Relaxed structures: Pm-3m YbHg(110) on P63/mmc Mg(10-11)

2 cells of YbHg(110) on 2 of Mg(10-11), with [1-1-1] along [2-1-1-3]; the film is strained by +4.1% and −4.8% in the plane and −0.5% along its normal. The learned potential PET-MAD placed the film on the substrate, for up to three pairs of terminations. DFT then relaxed up to 6 Å on each side of the interface, with the rest of the substrate held and the rest of the film rigid, and the same atoms of each slab alone.

The interface (10 Hg, 20 Mg and 10 Yb atoms), relaxed in r2SCAN+rVV10:
40
Lattice="1.5709 5.9012 0 -6.2835 0 0 0 0 38.4" pbc="T T F"
Mg -3.138 1.499 7.471
Mg 0.004 1.499 7.471
Mg -3.138 4.687 7.817
Mg 0.004 4.687 7.817
Mg -4.709 2.832 9.854
Mg -1.567 2.832 9.854
Mg -3.141 0.087 10.275
Mg 0.001 0.087 10.275
Mg -3.142 4.136 12.282
Mg 0 4.136 12.282
Mg -4.713 1.394 12.684
Mg -1.571 1.394 12.684
Mg -1.597 5.448 14.767
Mg -4.731 5.457 14.766
Mg -3.139 2.679 15.144
Mg 0.005 2.691 15.096
Mg -1.623 0.921 17.239
Mg -4.776 0.846 17.327
Mg -4.632 3.963 17.487
Mg -1.477 4.03 17.588
Hg -0.047 2.295 19.497
Hg -2.707 5.367 19.855
Yb -3.217 2.358 20.064
Yb 0.476 5.328 20.16
Yb -5.36 0.982 22.511
Hg -4.557 3.907 22.645
Yb -1.442 3.912 22.595
Hg -2.219 0.959 22.687
Yb -3.392 2.429 25.194
Hg -0.25 2.429 25.194
Hg -2.606 5.379 25.194
Yb 0.535 5.379 25.194
Yb -5.354 0.952 27.802
Yb -1.427 3.903 27.802
Hg -2.214 0.952 28.08
Hg -4.571 3.903 28.08
Hg -0.248 2.429 30.328
Hg -2.604 5.38 30.328
Yb -3.389 2.429 30.784
Yb 0.538 5.38 30.784

The strained slab of Pm-3m YbHg(110) alone (10 Hg and 10 Yb atoms), relaxed in r2SCAN+rVV10:
20
Lattice="1.5709 5.9012 0 -6.2835 0 0 0 0 25.6" pbc="T T F"
Yb -3.445 2.461 7.483
Yb 0.485 5.413 7.484
Hg -0.304 2.463 7.706
Hg -2.656 5.41 7.706
Hg -2.265 0.986 10.122
Hg -4.621 3.936 10.125
Yb -5.406 0.986 10.216
Yb -1.479 3.937 10.213
Yb -3.442 2.462 12.788
Hg -0.3 2.462 12.788
Hg -2.656 5.413 12.788
Yb 0.485 5.413 12.788
Yb -5.404 0.986 15.397
Yb -1.477 3.936 15.397
Hg -2.264 0.986 15.675
Hg -4.621 3.936 15.675
Hg -0.298 2.462 17.923
Hg -2.654 5.413 17.923
Yb -3.439 2.463 18.378
Yb 0.488 5.413 18.378
